Relaxed point defects in La2Zn2SbAsO2 (P2/m)

Each is one defect in a periodic cell, named by the atoms that it adds and removes. Nearby atoms may have rearranged, and its site needn't be the most stable one. Unless it was free, the lattice is the bulk crystal's, which may come from another functional.

One O vacancy (As8La16O15Sb8Zn16, charge +2), loosely relaxed in r2SCAN:
63
Lattice="7.2598 -8.3588 0.0053 7.2598 8.3588 0.0053 -2.2786 0 10.9467" pbc="T T T"
O 8.45 2.088 0.839
O 4.775 -4.194 0.871
O 8.52 -2.069 0.864
O 4.87 -0.076 0.881
O 12.035 0.017 0.873
O 4.875 4.253 0.88
O 8.521 6.245 0.865
La 6.078 -2.122 1.484
La 9.645 0.021 1.475
La 6.04 2.087 1.494
La 9.643 4.153 1.475
La 6.078 6.302 1.485
La 5.762 -6.269 1.564
La 9.83 -3.961 1.588
La 2.564 -0.214 1.582
As 3.555 2.088 3.582
Sb 7.289 -4.236 3.683
As 3.609 -2.132 3.681
As 10.868 -2.052 3.686
Sb 0.031 0.057 3.678
As 10.793 2.088 3.7
Sb 7.244 -0.004 3.776
Sb 7.244 4.179 3.776
Zn 4.742 -4.217 4.392
Zn 4.711 0.004 4.41
Zn 12.004 0.037 4.397
Zn 4.711 4.174 4.411
Zn 1.289 -2.084 4.61
Zn 8.55 -2.096 4.615
Zn 1.337 2.091 4.668
Zn 8.518 2.089 4.689
Zn 3.661 -2.064 6.313
Zn 10.921 -2.114 6.319
Zn 3.699 2.09 6.272
Zn 10.929 2.089 6.359
Zn 7.544 -4.182 6.496
Zn 0.285 0.005 6.491
Zn 7.526 -0.002 6.548
Zn 7.524 4.181 6.55
Sb 4.993 -4.154 7.126
Sb 12.253 -0.023 7.132
Sb 4.974 0.008 7.176
Sb 4.972 4.175 7.178
As 1.389 -2.074 7.267
As 8.649 -2.103 7.27
As 1.416 2.093 7.255
As 8.662 2.092 7.315
La 6.206 -6.27 9.265
La 6.204 2.089 9.445
La 2.563 -4.169 9.462
La 6.19 -2.097 9.468
La 2.559 0.018 9.476
La 9.825 -0.01 9.465
La 2.55 4.163 9.474
La 6.187 6.28 9.469
O 7.386 -0.014 10.049
O 7.382 4.192 10.048
O 3.79 -2.12 10.085
O 3.71 2.09 10.104
O 3.789 6.298 10.086
O 3.947 -6.268 10.211
O 7.325 -4.34 10.21
O 0.064 0.166 10.208

One O vacancy (As8La16O15Sb8Zn16, charge +1, atomic moments summing to 0.3 μB), relaxed in r2SCAN:
63
Lattice="7.2598 -8.3588 0.0053 7.2598 8.3588 0.0053 -2.2786 0 10.9467" pbc="T T T"
O 8.454 2.089 0.85
O 4.795 -4.19 0.869
O 8.504 -2.069 0.865
O 4.863 -0.049 0.875
O 12.055 0.012 0.873
O 4.864 4.228 0.875
O 8.504 6.246 0.865
La 5.842 -6.27 1.53
La 9.79 -4.018 1.547
La 6.059 -2.11 1.476
La 2.53 -0.163 1.541
La 9.66 0.014 1.48
La 6.037 2.089 1.484
La 9.659 4.163 1.48
La 6.059 6.289 1.476
As 3.565 2.089 3.626
Sb 7.277 -4.209 3.72
As 3.594 -2.117 3.677
As 10.854 -2.064 3.682
Sb 0.018 0.028 3.715
As 10.809 2.089 3.682
Sb 7.246 -0.003 3.779
Sb 7.247 4.181 3.779
Zn 4.733 -4.201 4.399
Zn 4.709 0.003 4.41
Zn 11.993 0.023 4.405
Zn 4.71 4.178 4.41
Zn 1.293 -2.087 4.634
Zn 8.553 -2.092 4.639
Zn 1.315 2.091 4.656
Zn 8.533 2.09 4.675
Zn 3.678 -2.088 6.307
Zn 10.938 -2.092 6.313
Zn 3.687 2.089 6.28
Zn 10.934 2.089 6.325
Zn 7.54 -4.181 6.505
Zn 0.281 0 6.5
Zn 7.527 -0.003 6.556
Zn 7.526 4.181 6.556
Sb 4.997 -4.177 7.155
Sb 4.977 0.003 7.178
Sb 12.257 -0.001 7.159
Sb 4.977 4.178 7.178
As 1.4 -2.08 7.279
As 8.66 -2.097 7.284
As 1.405 2.091 7.271
As 8.665 2.091 7.303
La 6.204 -6.269 9.373
La 2.561 -4.17 9.457
La 6.195 -2.092 9.468
La 2.55 0.013 9.464
La 9.821 -0.008 9.461
La 6.202 2.09 9.458
La 2.549 4.168 9.464
La 6.194 6.273 9.468
O 7.365 -4.264 10.149
O 3.784 -2.111 10.084
O 7.392 -0.003 10.059
O 0.104 0.085 10.144
O 3.721 2.09 10.095
O 7.391 4.182 10.059
O 3.783 6.292 10.084
O 3.864 -6.269 10.156

One As vacancy (As7La16O16Sb8Zn16, charge -3), loosely relaxed in r2SCAN:
63
Lattice="7.2598 -8.3588 0.0053 7.2598 8.3588 0.0053 -2.2786 0 10.9467" pbc="T T T"
O 4.875 4.257 0.847
O 8.45 -6.241 0.857
O 4.85 -4.146 0.907
O 8.472 -2.017 0.888
O 4.882 -0.02 0.85
O 12.14 0.056 0.908
O 8.547 2.138 0.89
O 8.486 6.277 0.891
La 6.058 -6.222 1.495
La 9.739 -4.136 1.536
La 6.063 -2.061 1.508
La 9.724 0.03 1.547
La 2.489 0.108 1.522
La 6.044 2.093 1.514
La 6.069 6.31 1.532
La 9.675 4.227 1.564
Zn 3.692 2.18 3.578
As 10.955 -2.067 3.655
As 3.611 -1.985 3.73
As 10.901 2.154 3.694
Sb 7.265 -4.105 3.806
Sb 7.332 0.029 3.799
Sb 0.088 0.121 3.828
Sb 7.11 4.198 3.795
Zn 4.718 -4.084 4.415
Zn 12.018 0.025 4.392
Zn 4.77 0.207 4.444
Zn 1.279 -2.113 4.576
Zn 8.696 -2.031 4.583
Zn 8.587 2.203 4.556
Zn 1.528 2.27 4.601
Zn 3.624 2.039 6.137
Zn 11.01 -2.195 6.215
Zn 3.676 -2.042 6.345
Zn 10.941 2.086 6.334
Zn 7.439 4.19 6.49
Zn 7.543 -4.187 6.567
Zn 7.516 0.002 6.556
Zn 0.272 0.054 6.578
Sb 4.979 -4.164 7.197
Sb 12.23 -0.026 7.194
Sb 4.94 4.098 7.208
As 1.373 -2.086 7.287
As 8.693 -2.08 7.28
Sb 4.991 0.007 7.289
As 8.653 2.118 7.28
As 1.384 2.104 7.426
La 2.571 0.036 9.448
La 6.217 -6.251 9.484
La 2.543 -4.148 9.48
La 6.215 -2.064 9.5
La 9.826 0.03 9.481
La 6.215 2.127 9.5
La 2.579 4.201 9.469
La 6.194 6.274 9.496
O 3.738 -6.225 10.102
O 7.387 -4.139 10.116
O 3.775 -2.119 10.114
O 0.14 0.02 10.118
O 7.459 0.005 10.113
O 3.779 2.096 10.132
O 7.423 4.223 10.121
O 3.783 6.342 10.119

One As vacancy (As7La16O16Sb8Zn16, charge +1), loosely relaxed in r2SCAN:
63
Lattice="7.2598 -8.3588 0.0053 7.2598 8.3588 0.0053 -2.2786 0 10.9467" pbc="T T T"
O 8.577 -6.27 0.886
O 4.841 -4.179 0.885
O 8.484 -2.092 0.861
O 4.798 0.049 0.902
O 12.102 0 0.888
O 8.473 2.09 0.882
O 4.796 4.137 0.901
O 8.483 6.272 0.859
La 6.093 2.092 1.445
La 6.049 -6.268 1.496
La 9.662 -4.119 1.456
La 6.024 -2.09 1.488
La 2.403 -0.063 1.451
La 9.686 0.001 1.505
La 9.686 4.179 1.506
La 6.026 6.269 1.491
As 3.587 -2.079 3.691
As 10.826 -2.099 3.696
As 10.85 2.088 3.68
Sb 7.329 -4.205 3.768
Sb 0.061 0.021 3.766
Sb 7.195 0.023 3.772
Sb 7.198 4.158 3.772
Zn 4.763 -4.194 4.439
Zn 12.015 0.008 4.445
Zn 4.652 0.013 4.485
Zn 4.655 4.179 4.486
Zn 1.295 -2.111 4.659
Zn 8.543 -2.066 4.672
Zn 1.444 2.088 4.66
Zn 8.557 2.09 4.652
Zn 3.705 2.09 5.84
Zn 3.691 -2.085 6.348
Zn 10.937 2.089 6.318
Zn 10.943 -2.092 6.354
Zn 7.499 0.004 6.547
Zn 7.503 4.179 6.549
Zn 7.54 -4.195 6.561
Zn 0.282 0.02 6.555
Sb 4.993 -4.179 7.193
Sb 12.251 0.001 7.197
Sb 4.939 0.076 7.163
As 1.493 2.095 7.235
Sb 4.94 4.108 7.16
As 1.387 -2.096 7.28
As 8.642 -2.075 7.291
As 8.659 2.092 7.286
La 6.212 -6.268 9.478
La 2.555 -4.177 9.469
La 6.192 -2.066 9.455
La 2.546 0.006 9.468
La 9.819 0.002 9.47
La 6.215 2.091 9.47
La 2.546 4.175 9.466
La 6.194 6.254 9.452
O 3.802 -6.268 10.121
O 7.38 -4.145 10.061
O 3.748 -2.06 10.105
O 0.121 -0.033 10.057
O 7.403 0.009 10.09
O 3.786 2.091 10.103
O 7.399 4.176 10.089
O 3.749 6.239 10.107

One As vacancy (As7La16O16Sb8Zn16, charge -1), loosely relaxed in r2SCAN:
63
Lattice="7.2598 -8.3588 0.0053 7.2598 8.3588 0.0053 -2.2786 0 10.9467" pbc="T T T"
O 4.876 4.256 0.804
O 8.533 -6.231 0.872
O 4.868 -4.14 0.906
O 8.489 -2.033 0.882
O 4.859 -0.013 0.859
O 12.123 0.074 0.902
O 8.535 2.13 0.874
O 8.496 6.295 0.888
La 6.061 2.132 1.423
La 6.057 -6.219 1.498
La 9.753 -4.108 1.457
La 6.063 -2.072 1.494
La 9.714 0.043 1.523
La 2.468 0.054 1.466
La 9.661 4.212 1.548
La 6.056 6.316 1.519
As 10.904 -2.058 3.67
As 3.596 -2.041 3.709
As 10.89 2.162 3.684
Zn 3.828 2.328 3.696
Sb 7.418 -4.184 3.825
Sb 0.105 0.085 3.812
Sb 7.205 0.066 3.787
Sb 7.07 4.174 3.784
Zn 4.824 -4.137 4.444
Zn 12.015 0.038 4.399
Zn 1.254 -2.153 4.594
Zn 8.652 -2.002 4.618
Zn 4.684 0 4.553
Zn 8.573 2.202 4.578
Zn 1.514 2.097 4.843
Zn 11.005 -2.164 6.21
Zn 3.605 2.097 6.244
Zn 10.942 2.092 6.312
Zn 3.657 -2.083 6.357
Zn 7.533 0.034 6.549
Zn 7.453 4.19 6.482
Zn 7.551 -4.147 6.606
Zn 0.248 0.034 6.587
Sb 4.987 -4.166 7.195
Sb 4.966 0.033 7.228
Sb 12.221 -0.006 7.187
Sb 4.953 4.141 7.185
As 1.37 -2.082 7.276
As 8.689 -2.043 7.273
As 8.662 2.13 7.275
As 1.367 2.103 7.449
La 2.602 4.23 9.424
La 6.204 -6.243 9.486
La 2.548 -4.143 9.478
La 6.224 -2.053 9.487
La 2.558 0.015 9.452
La 9.826 0.04 9.472
La 6.228 2.142 9.477
La 6.186 6.275 9.481
O 3.767 -6.223 10.116
O 7.386 -4.108 10.076
O 3.777 -2.09 10.109
O 0.132 0.009 10.089
O 7.437 0.02 10.098
O 3.788 2.098 10.075
O 7.428 4.216 10.12
O 3.781 6.358 10.117

One As vacancy (As7La16O16Sb8Zn16, charge -2, atomic moments summing to 0.5 μB), loosely relaxed in r2SCAN:
63
Lattice="7.2598 -8.3588 0.0053 7.2598 8.3588 0.0053 -2.2786 0 10.9467" pbc="T T T"
O 4.878 4.251 0.823
O 8.494 -6.239 0.86
O 4.862 -4.145 0.908
O 8.483 -2.03 0.883
O 4.87 -0.016 0.856
O 12.132 0.068 0.906
O 8.542 2.133 0.881
O 8.491 6.29 0.891
La 6.063 -6.22 1.497
La 9.748 -4.127 1.493
La 6.065 -2.068 1.495
La 9.719 0.034 1.537
La 2.479 0.07 1.487
La 6.048 2.113 1.473
La 6.06 6.313 1.524
La 9.666 4.218 1.556
Zn 3.713 2.215 3.638
As 10.936 -2.054 3.659
As 3.606 -2.006 3.712
As 10.897 2.16 3.687
Sb 7.338 -4.144 3.81
Sb 7.283 0.043 3.787
Sb 0.11 0.113 3.822
Sb 7.099 4.188 3.789
Zn 4.77 -4.103 4.421
Zn 12.023 0.037 4.397
Zn 4.73 0.109 4.482
Zn 1.27 -2.131 4.585
Zn 8.68 -2.02 4.592
Zn 8.582 2.202 4.57
Zn 1.51 2.197 4.779
Zn 11.006 -2.183 6.21
Zn 3.613 2.078 6.206
Zn 3.666 -2.053 6.343
Zn 10.943 2.09 6.321
Zn 7.443 4.186 6.491
Zn 7.544 -4.165 6.588
Zn 0.255 0.041 6.589
Zn 7.53 0.016 6.551
Sb 4.981 -4.16 7.191
Sb 4.982 0.027 7.246
Sb 12.222 -0.017 7.193
Sb 4.943 4.124 7.205
As 1.373 -2.085 7.283
As 8.692 -2.066 7.279
As 8.66 2.123 7.281
As 1.368 2.102 7.447
La 2.592 4.215 9.443
La 6.204 -6.247 9.48
La 2.546 -4.141 9.482
La 6.223 -2.056 9.49
La 2.566 0.022 9.452
La 9.828 0.033 9.479
La 6.218 2.135 9.488
La 6.19 6.271 9.489
O 3.751 -6.223 10.108
O 7.386 -4.124 10.094
O 3.78 -2.1 10.106
O 0.135 0.011 10.099
O 7.446 0.014 10.106
O 3.785 2.095 10.107
O 7.426 4.217 10.121
O 3.781 6.347 10.118

One Sb vacancy (As8La16O16Sb7Zn16, charge +1), loosely relaxed in r2SCAN:
63
Lattice="7.2598 -8.3588 0.0053 7.2598 8.3588 0.0053 -2.2786 0 10.9467" pbc="T T T"
O 8.437 -6.324 0.888
O 4.857 -4.196 0.874
O 8.489 -2.098 0.877
O 4.827 0.001 0.887
O 12.185 0.001 0.907
O 8.492 2.101 0.877
O 4.858 4.202 0.875
O 8.438 6.329 0.889
La 6.022 -6.237 1.436
La 6.023 6.24 1.439
La 9.687 -4.186 1.496
La 6.051 -2.094 1.496
La 2.472 0.003 1.488
La 9.708 0.001 1.498
La 6.051 2.097 1.495
La 9.688 4.189 1.498
As 3.551 -2.058 3.668
As 10.868 -2.115 3.66
As 3.557 2.065 3.663
As 10.873 2.117 3.659
Sb 7.288 -4.369 3.809
Sb 7.308 -0.003 3.79
Sb 7.297 4.367 3.807
Zn 4.736 -4.143 4.446
Zn 4.745 0.004 4.398
Zn 4.741 4.152 4.446
Zn 1.226 -1.658 4.57
Zn 11.626 0.001 4.578
Zn 1.226 1.653 4.561
Zn 8.563 -2.175 4.653
Zn 8.567 2.169 4.651
Zn 3.658 -2.085 6.296
Zn 0.309 0.002 6.262
Zn 3.658 2.093 6.292
Zn 10.936 -2.121 6.392
Zn 10.937 2.127 6.391
Zn 7.559 -4.225 6.55
Zn 7.524 0 6.559
Zn 7.562 4.229 6.55
Sb 12.328 0.005 7.099
Sb 5.002 -4.153 7.194
Sb 4.983 0.005 7.186
Sb 5.003 4.162 7.193
As 8.652 -2.098 7.287
As 1.392 -2.037 7.272
As 1.391 2.047 7.266
As 8.652 2.104 7.286
La 2.557 -4.156 9.44
La 2.563 0.005 9.449
La 2.555 4.162 9.44
La 6.217 -6.276 9.476
La 6.203 -2.087 9.487
La 9.832 0.004 9.453
La 6.202 2.088 9.487
La 6.216 6.281 9.479
O 3.759 -6.26 10.067
O 7.396 -4.217 10.097
O 3.773 -2.089 10.112
O 0.16 0.002 10.094
O 7.457 0.001 10.099
O 3.774 2.098 10.112
O 7.395 4.219 10.097
O 3.757 6.263 10.07

One Sb vacancy (As8La16O16Sb7Zn16, charge -1), relaxed in r2SCAN:
63
Lattice="7.2598 -8.3588 0.0053 7.2598 8.3588 0.0053 -2.2786 0 10.9467" pbc="T T T"
O 12.059 0.002 0.792
O 8.418 -6.346 0.904
O 4.828 -4.179 0.89
O 8.457 -2.106 0.904
O 4.818 0.002 0.921
O 8.463 2.109 0.904
O 4.828 4.178 0.891
O 8.418 6.35 0.903
La 5.975 -6.294 1.458
La 9.668 -4.181 1.533
La 6.033 -2.111 1.524
La 2.428 0.001 1.502
La 9.699 -0.001 1.506
La 6.036 2.113 1.526
La 9.67 4.183 1.532
La 5.973 6.292 1.458
As 10.861 -2.099 3.646
As 10.862 2.091 3.647
As 3.499 -2.044 3.71
As 3.514 2.049 3.707
Sb 7.285 -0.002 3.815
Sb 7.265 -4.447 3.87
Sb 7.284 4.447 3.868
Zn 12.866 -0.015 3.999
Zn 4.676 -4.173 4.392
Zn 4.723 0 4.395
Zn 4.694 4.177 4.388
Zn 8.581 -2.205 4.598
Zn 1.141 -1.406 4.566
Zn 1.166 1.425 4.584
Zn 8.586 2.2 4.601
Zn 10.96 -2.05 6.223
Zn 10.96 2.057 6.227
Zn 3.626 -2.098 6.315
Zn 3.632 2.109 6.314
Zn 0.396 0.009 6.535
Zn 7.525 -4.209 6.577
Zn 7.518 0.002 6.572
Zn 7.526 4.217 6.576
Sb 12.343 0.005 6.991
Sb 4.966 -4.18 7.189
Sb 4.962 0.006 7.192
Sb 4.968 4.193 7.188
As 8.67 -2.095 7.264
As 8.668 2.103 7.265
As 1.403 -2.085 7.389
As 1.407 2.1 7.396
La 9.811 0.002 9.395
La 6.19 -6.28 9.489
La 2.544 -4.166 9.472
La 6.187 -2.094 9.497
La 2.54 0.002 9.496
La 6.184 2.099 9.496
La 2.544 4.174 9.474
La 6.192 6.286 9.49
O 3.75 -6.286 10.06
O 7.373 -4.193 10.12
O 3.779 -2.094 10.149
O 0.139 0.003 10.118
O 7.377 0.001 10.082
O 7.375 4.196 10.118
O 3.75 6.289 10.059
O 3.782 2.098 10.151

One Sb vacancy (As8La16O16Sb7Zn16, charge -2, atomic moments summing to 0.4 μB), relaxed in r2SCAN:
63
Lattice="7.2598 -8.3588 0.0053 7.2598 8.3588 0.0053 -2.2786 0 10.9467" pbc="T T T"
O 12.096 -0.065 0.806
O 8.451 -6.328 0.908
O 4.875 -4.107 0.898
O 8.446 -2.139 0.911
O 4.812 0.01 0.92
O 8.379 2.116 0.913
O 4.82 4.168 0.89
O 8.382 6.418 0.908
La 5.912 -6.3 1.441
La 9.663 -4.184 1.531
La 6.045 -2.099 1.515
La 2.418 0.011 1.499
La 9.73 0.044 1.488
La 6.025 2.11 1.513
La 9.708 4.116 1.518
La 5.985 6.279 1.456
As 10.852 -2.108 3.647
As 3.485 -2.047 3.71
As 3.526 2.041 3.713
As 10.866 2.081 3.656
Sb 7.302 -0.01 3.812
Sb 7.258 -4.471 3.864
Sb 7.302 4.444 3.858
Zn 12.873 -0.039 4.016
Zn 4.67 -4.171 4.397
Zn 4.737 -0.015 4.394
Zn 4.704 4.179 4.387
Zn 1.115 -1.383 4.541
Zn 8.578 -2.232 4.603
Zn 1.184 1.427 4.591
Zn 8.589 2.197 4.609
Zn 10.961 -2.055 6.224
Zn 10.961 2.065 6.231
Zn 3.62 -2.088 6.312
Zn 3.642 2.116 6.309
Zn 0.399 0.004 6.542
Zn 7.517 -4.21 6.574
Zn 7.518 -0.004 6.567
Zn 7.529 4.229 6.568
Sb 12.341 0.009 6.986
Sb 4.952 -4.173 7.194
Sb 4.966 0.014 7.195
Sb 4.976 4.192 7.191
As 8.672 -2.095 7.263
As 8.663 2.106 7.263
As 1.405 -2.087 7.4
As 1.413 2.103 7.384
La 9.778 0.046 9.418
La 6.2 -6.277 9.492
La 2.506 -4.209 9.491
La 6.173 -2.106 9.507
La 2.552 0.003 9.496
La 6.243 2.106 9.514
La 2.549 4.175 9.473
La 6.171 6.312 9.501
O 3.835 -6.304 10.053
O 7.385 -4.193 10.113
O 3.783 -2.066 10.139
O 7.343 -0.073 10.08
O 0.152 0.017 10.111
O 3.76 2.098 10.135
O 7.317 4.275 10.12
O 3.749 6.26 10.052

One La vacancy (As8La15O16Sb8Zn16, charge -3), loosely relaxed in r2SCAN:
63
Lattice="7.2598 -8.3588 0.0053 7.2598 8.3588 0.0053 -2.2786 0 10.9467" pbc="T T T"
O 4.597 -0.441 0.806
O 9.022 2.089 0.784
O 4.595 4.618 0.807
O 8.411 -6.271 0.896
O 4.858 -4.185 0.89
O 8.495 -2.119 0.884
O 12.115 0.001 0.893
O 8.493 6.298 0.887
La 6.031 -6.271 1.482
La 9.691 -4.168 1.503
La 6.039 -2.096 1.48
La 2.434 -0.015 1.495
La 9.711 0.001 1.487
La 9.714 4.177 1.486
La 6.04 6.274 1.484
As 3.561 -2.096 3.719
As 10.82 -2.086 3.725
Sb 7.232 0.063 3.7
As 3.551 2.088 3.704
As 10.847 2.09 3.714
Sb 7.233 4.115 3.698
Sb 7.245 -4.177 3.806
Sb -0.015 -0.005 3.802
Zn 4.705 -4.175 4.441
Zn 4.719 0.021 4.376
Zn 11.963 -0.002 4.446
Zn 4.719 4.161 4.376
Zn 1.246 -2.156 4.64
Zn 8.506 -2.022 4.645
Zn 8.547 2.09 4.639
Zn 1.301 2.091 4.688
Zn 3.682 -2.076 6.304
Zn 10.94 -2.11 6.31
Zn 3.685 2.089 6.303
Zn 10.924 2.088 6.319
Zn 7.533 -0.027 6.474
Zn 7.534 4.202 6.474
Zn 7.534 -4.188 6.564
Zn 0.273 0.005 6.559
Sb 4.977 -4.185 7.196
Sb 5.005 -0.006 7.199
Sb 12.235 0.003 7.2
Sb 5.006 4.184 7.202
As 1.415 -2.071 7.312
As 8.675 -2.109 7.319
As 1.4 2.089 7.33
As 8.639 2.089 7.301
La 6.174 -6.269 9.498
La 2.542 -4.158 9.466
La 6.218 -2.131 9.487
La 9.806 -0.022 9.469
La 2.6 0.065 9.545
La 6.15 2.086 9.548
La 2.601 4.114 9.543
La 6.222 6.313 9.49
O 3.791 2.088 9.944
O 3.729 -6.27 10.094
O 7.345 -4.253 10.069
O 3.849 -2.152 10.072
O 7.422 -0.106 10.058
O 0.087 0.076 10.062
O 7.421 4.286 10.059
O 3.848 6.325 10.075

One Zn vacancy (As8La16O16Sb8Zn15, charge -2), loosely relaxed in r2SCAN:
63
Lattice="7.2598 -8.3588 0.0053 7.2598 8.3588 0.0053 -2.2786 0 10.9467" pbc="T T T"
O 8.482 -6.266 0.815
O 4.833 -4.175 0.876
O 8.479 -2.068 0.873
O 4.844 -0.009 0.893
O 12.093 -0.002 0.877
O 8.51 2.089 0.879
O 4.847 4.187 0.891
O 8.477 6.246 0.876
La 6.057 -6.268 1.494
La 9.686 -4.194 1.522
La 6.067 -2.114 1.53
La 2.423 0.012 1.513
La 9.693 0.005 1.504
La 6.013 2.088 1.525
La 9.692 4.172 1.504
La 6.063 6.293 1.526
As 3.512 2.091 3.633
As 3.584 -2.076 3.672
As 10.841 -2.104 3.681
As 10.857 2.089 3.692
Sb 7.321 -4.313 3.789
Sb 7.273 -0.001 3.779
Sb 0.063 0.133 3.789
Sb 7.273 4.181 3.779
Zn 4.793 -4.145 4.361
Zn 12.052 -0.034 4.367
Zn 4.702 0.069 4.363
Zn 4.702 4.116 4.365
Zn 8.517 -2.155 4.591
Zn 1.26 -2.022 4.584
Zn 8.58 2.091 4.659
Zn 3.497 2.09 6.178
Zn 3.673 -2.087 6.308
Zn 10.933 -2.092 6.315
Zn 10.951 2.09 6.321
Zn 7.576 -4.288 6.467
Zn 0.316 0.109 6.465
Zn 7.508 -0.016 6.559
Zn 7.509 4.196 6.559
Sb 5.002 -4.168 7.179
Sb 4.951 0.041 7.172
Sb 12.26 -0.006 7.184
Sb 4.951 4.138 7.174
As 1.384 -2.067 7.274
As 8.642 -2.109 7.279
As 8.652 2.091 7.291
As 1.395 2.093 7.441
La 6.229 -6.272 9.454
La 2.564 -4.175 9.454
La 6.191 -2.085 9.474
La 2.544 0.013 9.487
La 9.83 0.001 9.455
La 6.192 2.089 9.491
La 2.539 4.173 9.485
La 6.19 6.272 9.477
O 3.744 -6.267 10.089
O 7.39 -4.144 10.098
O 3.773 -2.115 10.115
O 0.135 -0.035 10.092
O 7.407 0.001 10.081
O 3.791 2.094 10.134
O 7.403 4.181 10.082
O 3.771 6.296 10.113

One interstitial O atom (As8La16O17Sb8Zn16, charge -2), loosely relaxed in r2SCAN:
65
Lattice="7.2598 -8.3588 0.0053 7.2598 8.3588 0.0053 -2.2786 0 10.9467" pbc="T T T"
O 10.886 -2.088 0.157
O 8.452 -6.333 0.887
O 4.824 -4.172 0.897
O 8.278 -2.091 0.917
O 4.824 -0.007 0.897
O 12.182 0.165 0.943
O 8.45 2.154 0.887
O 4.923 4.018 0.939
O 8.624 6.268 0.884
La 9.773 -4.021 1.438
La 9.776 -0.157 1.442
La 5.814 6.27 1.434
La 6.086 -6.225 1.488
La 5.984 -2.09 1.477
La 2.414 0.001 1.499
La 6.086 2.047 1.486
La 9.675 4.176 1.503
As 3.588 -2.091 3.702
As 3.576 2.09 3.684
As 10.833 2.091 3.69
Sb 7.29 -4.178 3.778
As 10.832 -2.088 3.757
Sb -0.021 -0.021 3.768
Sb 7.29 -0.002 3.777
Sb 7.238 4.204 3.773
Zn 4.739 -4.184 4.428
Zn 4.74 0.008 4.428
Zn 11.972 0.027 4.465
Zn 4.711 4.16 4.46
Zn 1.302 -2.087 4.66
Zn 8.539 -2.088 4.692
Zn 1.294 2.067 4.657
Zn 8.55 2.118 4.663
Zn 3.689 -2.091 6.307
Zn 3.686 2.067 6.311
Zn 10.944 2.108 6.316
Zn 10.938 -2.09 6.358
Zn 7.529 -4.203 6.543
Zn 0.248 0.001 6.55
Zn 7.531 0.017 6.543
Zn 7.509 4.175 6.555
Sb 5 -4.163 7.214
Sb 5.002 -0.018 7.214
Sb 12.214 0.003 7.23
Sb 4.955 4.178 7.226
As 1.404 -2.089 7.28
As 8.649 -2.092 7.3
As 1.408 2.088 7.297
As 8.667 2.09 7.304
La 6.168 -6.306 9.507
La 2.567 -4.183 9.48
La 2.569 0.007 9.479
La 6.169 2.126 9.509
La 6.254 6.272 9.516
La 6.35 -2.091 9.566
La 9.749 -0.109 9.558
La 2.482 4.285 9.555
O 3.766 -6.225 10.093
O 7.326 -4.313 10.051
O 3.695 -2.088 10.088
O 0.168 0.006 10.077
O 7.329 0.132 10.054
O 3.764 2.052 10.091
O 7.425 4.174 10.081
O 3.934 6.269 10.085

One interstitial As atom (As9La16O16Sb8Zn16, charge +1), loosely relaxed in r2SCAN:
65
Lattice="7.2598 -8.3588 0.0053 7.2598 8.3588 0.0053 -2.2786 0 10.9467" pbc="T T T"
O 8.473 -6.281 0.848
O 8.474 2.1 0.85
O 4.832 4.163 0.848
O 8.463 6.267 0.83
O 4.835 -4.168 0.863
O 8.486 -2.09 0.867
O 4.835 -0.014 0.863
O 12.095 0.013 0.854
La 6.016 -6.251 1.44
La 2.428 -0.022 1.426
La 6.013 2.067 1.436
La 9.689 4.198 1.435
La 6.037 6.268 1.407
La 9.682 -4.193 1.474
La 6.057 -2.091 1.465
La 9.684 0.014 1.474
As 3.606 -2.089 3.625
As 3.524 2.02 3.629
As 10.793 2.162 3.634
As 10.732 -2.086 3.698
Sb 0.06 0.158 3.746
Sb 7.311 4.009 3.744
Sb 7.26 -4.196 3.765
Sb 7.267 0.015 3.764
As 6.08 6.261 4.346
Zn 4.713 -4.163 4.418
Zn 4.716 -0.011 4.41
Zn 4.624 4.002 4.435
Zn 11.89 0.182 4.452
Zn 1.434 -2.092 4.691
Zn 8.468 -2.093 4.731
Zn 8.627 1.977 4.794
Zn 1.364 2.2 4.788
Zn 3.71 -2.092 6.298
Zn 3.679 2.048 6.323
Zn 10.943 2.126 6.332
Zn 10.929 -2.091 6.387
Zn 7.524 -4.18 6.554
Zn 0.274 0.019 6.57
Zn 7.524 -0.002 6.554
Zn 7.535 4.152 6.576
Sb 4.992 -4.168 7.179
Sb 4.993 -0.012 7.175
Sb 12.236 0.035 7.19
Sb 4.976 4.142 7.179
As 1.418 -2.093 7.267
As 8.638 -2.088 7.307
As 1.409 2.097 7.324
As 8.669 2.08 7.329
La 2.569 -0.012 9.45
La 9.819 -0.002 9.447
La 2.553 4.181 9.442
La 6.191 6.272 9.429
La 6.193 -6.259 9.472
La 2.567 -4.167 9.451
La 6.202 -2.089 9.481
La 6.192 2.076 9.474
O 0.147 -0.009 10.037
O 7.402 4.187 10.044
O 3.768 6.266 9.998
O 3.765 -6.246 10.077
O 7.392 -4.177 10.076
O 3.773 -2.091 10.085
O 7.397 -0.003 10.075
O 3.765 2.069 10.076
